Relaxed surfaces of ZrGa11O18 (Cm)

Miller indices refer to the conventional cell with roughly a = 12.3 Å, b = 9.2 Å, c = 5.8 Å, beta = 103.8°. A slab's termination, or an adsorbate's site, needn't be the most stable one. Unless it was free, the lattice is the bulk crystal's, which may come from another functional.

A (041) slab (55 Ga, 90 O and 5 Zr atoms), relaxed in r2SCAN with the first 61 atoms held:
150
Lattice="12.4663 0 0 3.4061 12.3276 0 0 0 26.9881" pbc="T T F"
Ga 6.335 8.073 11.335
Ga 9.524 4.159 11.47
O 11.447 4.516 11.522
O 1.858 0.568 11.613
Ga 6.304 4.791 11.623
O 8.26 8.741 11.622
Ga 11.057 1.078 11.82
O 2.933 5.395 11.795
O 5.804 1.312 11.915
O 12.442 9.418 11.875
Ga 7.763 1.637 12.047
Ga 14.343 10.079 12.07
O 9.689 2.287 12.311
O 6.675 6.446 12.333
O 3.801 10.372 12.282
Ga 11.123 10.639 12.401
Ga 3.427 7.038 12.532
O 1.306 2.981 12.592
O 10.647 7.236 12.67
Ga 12.568 7.501 12.747
O 7.753 11.192 12.699
Zr 3.274 3.731 12.897
O 5.326 3.925 12.975
O 14.493 8.179 13.007
O 11.495 12.321 13.045
Ga 12.39 4.199 13.086
Ga 4.841 0.556 13.315
O 9.191 4.708 13.293
O 6.209 8.841 13.297
O 12.061 0.794 13.354
Ga 1.516 1.038 13.483
Ga 8.11 9.451 13.617
O 10.034 9.809 13.67
O 3.44 1.706 13.769
O 12.911 5.861 13.761
Ga 4.89 10.083 13.771
O 13.986 10.688 13.943
O 7.622 2.383 14.023
Ga 9.643 6.371 13.968
O 4.391 6.604 14.062
Ga 9.524 3.043 14.218
Ga 6.35 6.93 14.195
O 11.447 3.337 14.429
Ga 6.304 3.604 14.548
O 8.275 7.58 14.458
O 5.262 11.739 14.48
Ga 11.074 0.002 14.68
O 12.358 8.273 14.74
O 5.828 0.2 14.817
O 2.933 4.157 14.846
Ga 7.749 0.465 14.895
Zr 14.327 9.024 15.044
O 3.913 9.217 15.123
O 9.673 1.144 15.155
O 6.675 5.286 15.193
Ga 10.976 9.491 15.234
O 1.389 1.806 15.445
O 7.778 10 15.44
Ga 3.427 5.849 15.462
O 10.647 6.086 15.501
Ga 12.568 6.33 15.631
O 9.31 7.502 7.745
O 4.589 8.845 8.282
Ga 9.725 9.233 8.295
O 7.638 4.719 8.42
O 11.404 5.396 8.648
Zr 9.482 5.75 8.585
Ga 6.098 5.759 8.716
Ga 6.282 9.051 8.777
O 7.961 9.818 8.763
Ga 10.831 2.068 8.851
O 5.975 2.512 9.019
O 2.919 6.385 9.009
O 12.666 10.51 9.096
Ga 11.073 11.608 9.315
Ga 7.7 2.911 9.38
O 3.652 11.511 9.363
Ga 3.542 8.002 9.516
Ga 14.405 11.04 9.495
O 9.562 3.413 9.587
O 6.693 7.387 9.57
O 10.722 8.447 9.819
O 4.184 0.217 9.854
O 1.414 4.067 9.88
Ga 3.181 4.887 9.983
O 8.092 1.015 10.106
Ga 12.458 5.29 10.101
Ga 12.575 8.74 10.062
O 5.16 4.975 10.162
O 14.542 9.168 10.179
Ga 4.917 1.819 10.28
O 12.047 1.909 10.491
O 9.198 5.964 10.577
O 6.062 10.005 10.555
Zr 8.057 10.881 10.637
Ga 1.411 2.334 10.753
Ga 4.661 11.273 10.848
O 3.416 2.871 10.86
O 12.84 6.99 10.866
O 10.133 10.94 10.871
Ga 9.684 7.651 11.152
O 4.419 7.806 11.208
O 13.959 11.73 11.239
O 7.609 3.536 11.284
Ga 3.312 2.412 15.702
O 5.182 2.843 15.829
O 2.027 6.977 15.824
Ga 12.468 3.026 15.914
O 11.521 11.144 15.854
O 9.298 3.734 15.955
O 6.228 7.787 16.231
Ga 8.318 11.619 16.222
Ga 8.166 8.192 16.281
O 15.411 12.009 16.275
Ga 4.979 12.143 16.328
O 3.472 0.578 16.553
O 12.867 4.72 16.595
O 10.025 8.597 16.575
Ga 4.868 9.032 16.804
O 13.893 9.678 16.832
O 7.478 1.676 16.948
O 4.43 5.95 16.922
Ga 6.379 5.828 16.984
Ga 9.621 5.269 17.185
O 8.148 6.473 17.249
O 5.457 10.667 17.231
Zr 9.389 2.242 17.359
O 11.631 2.231 17.372
Ga 14.068 11.349 17.368
O 2.963 3.123 17.492
Ga 5.981 2.52 17.573
O 9.332 11.535 17.692
O 12.96 7.213 17.807
Ga 2.37 7.334 17.848
Ga 11.096 11.187 17.778
Ga 11.197 8.009 18.033
O 5.819 4.352 18.149
Ga 3.869 4.626 18.13
O 3.696 8.467 18.056
O 12.755 12.319 18.077
Ga 3.336 1.399 18.317
O 10.844 6.18 18.34
O 9.273 3.807 18.414
Ga 12.71 5.377 18.408
O 1.573 0.992 18.599
Ga 12.965 2.421 18.662
O 2.411 5.664 18.667
O 11.515 9.652 18.667
O 4.964 1.773 18.887
O 12.761 3.937 19.509
